Relaxed structures: P63/mmc CrSb(0001) on I222 Ag2BaSnSe4(010)

4 cells of CrSb(0001) on 1 of Ag2BaSnSe4(010), with [1-100] along [100]; the film is strained by +0.3% and −0.9% in the plane and +0.3% along its normal. The learned potential PET-MAD placed the film on the substrate, for up to three pairs of terminations. DFT then relaxed up to 6 Å on each side of the interface, with the rest of the substrate held and the rest of the film rigid, and the same atoms of each slab alone.

The interface (12 Ag, 6 Ba, 20 Cr, 20 Sb, 24 Se and 6 Sn atoms), relaxed in r2SCAN+rVV10:
88
Lattice="7.139 0 0 0 8.3494 0 0 0 50.4" pbc="T T F"
Se 5.75 1.61 7.462
Se 1.395 6.733 7.468
Sn 0.005 0.002 8.827
Ag 3.738 1.453 9.002
Ag 3.413 6.893 9
Ba 0.001 4.172 9.113
Se 1.546 1.433 10.324
Se 5.599 6.924 10.329
Se 5.044 2.707 11.284
Se 2.097 5.639 11.284
Ba 3.57 0 12.739
Ag 0 2.683 12.739
Sn 3.57 4.175 12.739
Ag 0 5.667 12.739
Se 2.105 2.722 14.218
Se 5.034 5.627 14.218
Se 5.674 1.453 15
Se 1.465 6.897 15
Sn 0 0 16.479
Ag 3.57 1.492 16.479
Ba 0 4.175 16.479
Ag 3.57 6.858 16.479
Se 1.465 1.453 17.957
Se 5.674 6.897 17.957
Se 5.034 2.722 18.739
Se 2.105 5.627 18.739
Ba 3.57 0 20.218
Ag 0 2.683 20.218
Sn 3.57 4.175 20.218
Ag 0 5.667 20.218
Se 2.105 2.722 21.696
Se 5.034 5.627 21.696
Se 5.674 1.453 22.479
Se 1.465 6.897 22.479
Ag 3.421 1.392 23.746
Ba 0.157 4.209 23.968
Sn 0.009 8.329 23.982
Ag 3.409 6.682 24.127
Se 5.685 6.692 25.292
Se 1.435 1.542 25.409
Se 1.942 5.87 26.409
Ba 4.021 0.33 27.086
Ag 6.762 5.219 27.703
Se 4.573 3.601 27.911
Sn 2.595 5.371 28.945
Se 6.036 7.387 29.331
Se 2.369 0.905 29.534
Ag 6.417 3.047 29.612
Cr 3.582 2.956 30.423
Cr 0.133 5.471 30.558
Cr 3.779 7.356 30.569
Cr 0.191 0.743 30.706
Sb 1.177 3.125 31.798
Sb 4.843 5.119 31.877
Sb 4.958 1.034 32.053
Sb 1.445 7.209 32.19
Cr 3.681 3.082 33.312
Cr 0.207 1.008 33.399
Cr 0.115 5.141 33.353
Cr 3.811 7.235 33.392
Sb 6.107 3.071 34.727
Sb 2.541 5.157 34.733
Sb 2.578 0.989 34.757
Sb 6.146 7.247 34.765
Cr 0.172 0.985 36.131
Cr 3.741 3.072 36.131
Cr 0.172 5.16 36.131
Cr 3.741 7.247 36.131
Sb 4.931 0.985 37.511
Sb 1.361 3.072 37.511
Sb 4.931 5.16 37.511
Sb 1.361 7.247 37.511
Cr 0.172 0.985 38.891
Cr 3.741 3.072 38.891
Cr 0.172 5.16 38.891
Cr 3.741 7.247 38.891
Sb 2.551 0.985 40.271
Sb 6.121 3.072 40.271
Sb 2.551 5.16 40.271
Sb 6.121 7.247 40.271
Cr 0.172 0.985 41.651
Cr 3.741 3.072 41.651
Cr 0.172 5.16 41.651
Cr 3.741 7.247 41.651
Sb 4.931 0.985 43.031
Sb 1.361 3.072 43.031
Sb 4.931 5.16 43.031
Sb 1.361 7.247 43.031

The strained slab of P63/mmc CrSb(0001) alone (20 Cr and 20 Sb atoms), relaxed in r2SCAN+rVV10:
40
Lattice="7.139 0 0 0 8.3494 0 0 0 25.6" pbc="T T F"
Cr 0.243 1.022 6.629
Cr 3.812 3.109 6.629
Cr 0.243 5.196 6.629
Cr 3.812 7.284 6.629
Sb 4.99 1.022 7.926
Sb 1.421 3.109 7.926
Sb 4.99 5.196 7.926
Sb 1.421 7.284 7.926
Cr 0.246 1.022 9.345
Cr 3.815 3.109 9.345
Cr 0.246 5.196 9.345
Cr 3.815 7.284 9.345
Sb 2.631 1.021 10.708
Sb 6.2 3.109 10.708
Sb 2.631 5.196 10.708
Sb 6.2 7.284 10.708
Cr 0.242 1.021 12.11
Cr 3.812 3.109 12.11
Cr 0.242 5.196 12.11
Cr 3.812 7.284 12.11
Sb 5.001 1.021 13.49
Sb 1.432 3.109 13.49
Sb 5.001 5.196 13.49
Sb 1.432 7.284 13.49
Cr 0.242 1.021 14.87
Cr 3.812 3.109 14.87
Cr 0.242 5.196 14.87
Cr 3.812 7.284 14.87
Sb 2.622 1.021 16.25
Sb 6.191 3.109 16.25
Sb 2.622 5.196 16.25
Sb 6.191 7.284 16.25
Cr 0.242 1.021 17.63
Cr 3.812 3.109 17.63
Cr 0.242 5.196 17.63
Cr 3.812 7.284 17.63
Sb 5.001 1.021 19.009
Sb 1.432 3.109 19.009
Sb 5.001 5.196 19.009
Sb 1.432 7.284 19.009
